YCd4PO4 (P4/mmm)

YCd4PO4 was built from YCd4AsO4 (P4/mmm; itself a randomly generated crystal) by replacing As by P.

The geometry is from PBE (420 eV cutoff) under symmetry constraints. Values from the machine-learned potential SevenNet-l3i5 and r2SCAN follow a separate relaxation.

Computing times, on virtual CPUs of a shared Intel Xeon (Granite Rapids) server
Method | k-points | One run
PBE | 6×6×4 | 43 s on 1 CPU
r2SCAN | 6×6×4 | 38 s on 1 CPU
SevenNet-l3i5 | n/a | under 1 s on 1 CPU
One run is the wall time to compute the 10-atom cell from scratch, at fixed geometry with those k-points, plus any analysis of its bands, orbitals and charges, which differs between methods.

The density of states is a broadened average over interpolated bands, and can be 20% or more from the value at the Fermi level itself. The formation energy's elemental references include orthorhombic P.

Tetragonal, P4/mmm (No. 123), with a = 4.658 Å, c = 7.804 Å
O 2h (1/2, 1/2, 0.213), 2e (0, 1/2, 1/2)
P 1a (0, 0, 0)
Y 1d (1/2, 1/2, 1/2)
Cd 4i (0, 1/2, 0.203)

At 0 K, PBE finds no imaginary vibration at the zone centre, though SevenNet-l3i5 finds a vibration that is very soft or unstable.

Property | PBE | SevenNet-l3i5 | r2SCAN
Band gap (eV) | 0.00 | n/a | 0.43
Formation energy (eV/atom) | −1.225 | −1.251 | n/a
Volume per atom (Å³) | 16.93 | 16.94 | 16.43
Bulk modulus (GPa) | 87 | 94 | 100
Density of states at E_F (states/eV per atom) | 0.02 | n/a | n/a
Shear modulus (GPa) | 35 | 30 | 41
Debye temperature from elasticity (K) | 309 | 286 | 330
Highest phonon at Γ (cm⁻¹) | 446 | 429 | n/a

It has no band gap in PBE.